Relaxed structures from a DFT study of the aqueous equilibrium [MoO2(PO4)(OH)(H2O)]²⁻ + H3PO4 ⇌ [MoO2(HPO4)(H2PO4)(OH)(H2O)]²⁻; ligand, in any protonation state: phosphate

They can include metastable forms and fragments. Learned potentials proposed many of the starting structures.

A dissolved species (6 H, 1 Mo, 12 O and 2 P atoms, charge -2, singlet), relaxed in B3LYP-D4 in a continuum of water:
21
pbc="F F F"
Mo -0.752 1.487 -0.589
O 0.649 -0.338 -0.866
P 0.346 -1.808 -1.128
O -0.826 -1.895 -2.2
O -0.321 -2.28 0.269
O 1.466 -2.692 -1.532
O 1.032 0.724 2.63
P 1.816 1.472 1.571
O 2.681 0.433 0.696
O 2.729 2.56 2.031
O 0.769 2.029 0.509
O -1.845 2.667 -0.025
O -0.23 2.054 -2.11
O -2.076 0.211 -1.284
O -1.16 0.204 1.31
H -1.475 -1.153 -2.013
H -0.613 -3.207 0.292
H 2.077 -0.029 0.057
H -2.772 -0.049 -0.659
H -1.1 -0.749 1.095
H -0.394 0.358 1.947

A dissolved species (6 H, 1 Mo, 12 O and 2 P atoms, charge -2, singlet), relaxed in B3LYP-D4 in a continuum of water:
21
pbc="F F F"
Mo 0.779 1.507 -0.551
O 1.176 0.137 -1.984
P 1.248 -1.414 -2.077
O 2.077 -1.874 -0.812
O -0.244 -1.919 -1.884
O 1.821 -1.952 -3.331
O -3.311 -1.022 0.8
P -2.032 -0.273 0.898
O -1.199 -0.065 -0.352
O -2.307 1.15 1.562
O -0.99 -1.008 1.899
O -0.399 2.359 -1.465
O 2.22 2.399 -0.711
O 1.439 0.03 0.722
O 0.045 2.257 1.128
H 1.916 -1.181 -0.061
H -0.745 -1.296 -1.264
H -1.484 1.721 1.481
H -1.342 -1.202 2.784
H 0.766 -0.354 1.315
H 0.568 1.998 1.904

A dissolved species (4 H, 1 Mo, 11 O and 2 P atoms, charge -2, singlet), relaxed in B3LYP-D4 in a continuum of water:
18
pbc="F F F"
Mo 1.302 0.037 1.24
O 0.134 -1.425 0.232
P -0.451 -1.759 -1.149
O 0.314 -0.801 -2.178
O -0.372 -3.184 -1.565
O -1.959 -1.287 -1.182
O -0.461 0.541 1.962
P -1.412 1.443 1.053
O -2.527 0.618 0.466
O -1.759 2.706 1.76
O -0.328 1.747 -0.139
O 1.964 -1.071 2.342
O 2.237 -0.136 -0.479
O 2.097 1.507 1.598
H 1.14 -0.448 -1.741
H -2.185 -0.52 -0.547
H -0.61 1.458 -1.024
H 2.877 0.574 -0.65

A dissolved species (6 H, 1 Mo, 12 O and 2 P atoms, charge -2, singlet), relaxed in B3LYP-D4 in a continuum of water:
21
pbc="F F F"
Mo 0.787 -0.081 -0.643
O 0.945 -3.527 0.277
P 0.923 -2.541 1.543
O 2.449 -2.119 1.791
O 0.422 -3.28 2.726
O 0.181 -1.28 1.102
O -1.369 0.15 -0.551
P -2.293 1.276 -0.994
O -3.726 0.966 -1.202
O -1.685 1.94 -2.307
O -2.081 2.372 0.177
O 2.402 -0.081 0.026
O 0.737 -1.528 -1.607
O 0.8 1.237 -1.798
O 0.422 1.555 1.067
H 0.916 -3.011 -0.568
H 2.688 -1.358 1.196
H -0.689 1.832 -2.305
H -2.571 3.204 0.063
H -0.399 2.067 0.917
H 1.141 2.206 1.089

A dissolved species (4 H, 1 Mo, 11 O and 2 P atoms, charge -2, singlet), relaxed in B3LYP-D4 in a continuum of water:
18
pbc="F F F"
Mo 0.494 1.486 0.419
O 0.316 0.441 2.128
P -1.241 0.036 2.032
O -1.436 0.833 0.661
O -2.031 0.599 3.168
O -1.401 -1.452 1.79
O 0.827 -0.579 -0.418
P -0.051 -1.351 -1.392
O -0.695 -0.459 -2.421
O 0.81 -2.498 -2.109
O -1.074 -2.234 -0.594
O 2.387 1.321 0.482
O 0.386 3.058 1.012
O -0.003 1.821 -1.339
H -0.322 1.03 -1.891
H 1.37 -2.167 -2.832
H -1.212 -1.931 0.393
H 2.875 2.045 0.911

A dissolved species with 12 outer waters (30 H, 1 Mo, 24 O and 2 P atoms, charge -2, singlet), relaxed in B3LYP-D4 in a continuum of water:
57
pbc="F F F"
Mo -0.795 1.916 0.219
O -0.051 0.332 -1.147
P -0.663 -0.906 -1.778
O -2.11 -0.533 -2.312
O -0.877 -1.92 -0.57
O 0.121 -1.533 -2.893
O 1.136 -0.095 2.763
P 1.829 1.131 2.18
O 3.253 0.74 1.606
O 2.03 2.281 3.131
O 1.011 1.61 0.921
O -1.412 2.738 1.579
O -0.441 3.133 -0.916
O -2.524 1.339 -0.519
O -1.21 -0.066 1.51
H -2.484 0.184 -1.713
H -1.28 -2.835 -0.803
H 3.292 -0.066 0.986
H -3.179 1.044 0.165
H -1.209 -0.853 0.928
H -0.411 -0.173 2.092
O 1.231 -2.472 1.341
H 0.535 -2.338 0.67
H 1.186 -1.662 1.902
O 0.681 0.513 -4.822
H 0.417 -0.275 -4.304
H 1.207 1.018 -4.168
O 2.15 1.473 -2.524
H 2.641 0.63 -2.59
H 1.373 1.218 -1.985
O -0.396 -0.114 5.033
H 0.177 -0.13 4.228
H -1.281 -0.335 4.706
O 1.492 4.789 2.157
H 2.163 5.369 2.544
H 1.71 3.89 2.503
O 0.092 2.683 5.073
H 0.783 2.604 4.376
H -0.204 1.755 5.182
O -1.825 -4.212 -1.244
H -1.538 -4.915 -0.641
H -1.308 -4.348 -2.082
O -3.604 3.129 -2.341
H -4.401 2.69 -2.672
H -3.234 2.5 -1.681
O -0.377 -4.145 -3.535
H 0.458 -4.636 -3.506
H -0.13 -3.204 -3.362
O -3.945 0.44 1.64
H -3.053 0.122 1.893
H -4.464 -0.364 1.484
O 2.854 -1.258 -2.569
H 1.9 -1.452 -2.734
H 3.352 -1.804 -3.195
O 3.426 -1.395 0.13
H 3.243 -1.329 -0.837
H 2.663 -1.903 0.501

A dissolved species with 12 outer waters (30 H, 1 Mo, 24 O and 2 P atoms, charge -2, singlet), relaxed in B3LYP-D4 in a continuum of water:
57
pbc="F F F"
Mo -0.973 1.552 -1.241
O -0.174 -0.469 -1.803
P -0.869 -1.712 -2.386
O -1.876 -1.207 -3.506
O -1.823 -2.288 -1.257
O 0.055 -2.738 -2.944
O 0.066 -0.003 2.044
P 1.163 0.38 1.061
O 1.566 -0.898 0.178
O 2.408 0.954 1.669
O 0.55 1.369 0.007
O -1.712 2.838 -0.378
O -0.11 2.293 -2.525
O -2.5 0.963 -2.227
O -1.973 0.108 0.318
H -2.301 -0.354 -3.181
H -1.373 -2.93 -0.573
H 0.966 -0.934 -0.619
H -3.394 0.889 -1.765
H -2.088 -0.776 -0.085
H -1.349 -0.029 1.078
O 2.963 0.385 4.265
H 2.605 1.129 4.771
H 2.741 0.59 3.322
O -0.22 -2.594 2.745
H -0.972 -2.636 3.355
H -0.116 -1.631 2.527
O 2.455 1.289 -3.38
H 2.166 0.755 -4.136
H 1.622 1.652 -3.02
O 3.82 -0.344 -1.559
H 3.149 -0.584 -0.893
H 3.329 0.226 -2.192
O -4.305 2.837 0.711
H -4.249 2.544 1.633
H -3.372 2.907 0.417
O 1.555 -4.127 -1.123
H 1.079 -3.656 -1.852
H 1.723 -5.018 -1.463
O 1.578 3.457 2.803
H 0.619 3.253 2.769
H 1.985 2.652 2.421
O -0.453 0.926 -5.142
H -0.868 0.106 -4.826
H -0.326 1.443 -4.325
O 5.688 0.099 4.563
H 4.71 0.197 4.464
H 5.81 -0.801 4.9
O -0.725 -3.874 0.397
H -0.535 -3.412 1.254
H 0.152 -4.048 -0.024
O -1.123 2.531 2.595
H -0.781 1.613 2.525
H -1.378 2.748 1.681
O -4.862 0.849 -1.077
H -4.758 1.526 -0.36
H -4.966 0.004 -0.613
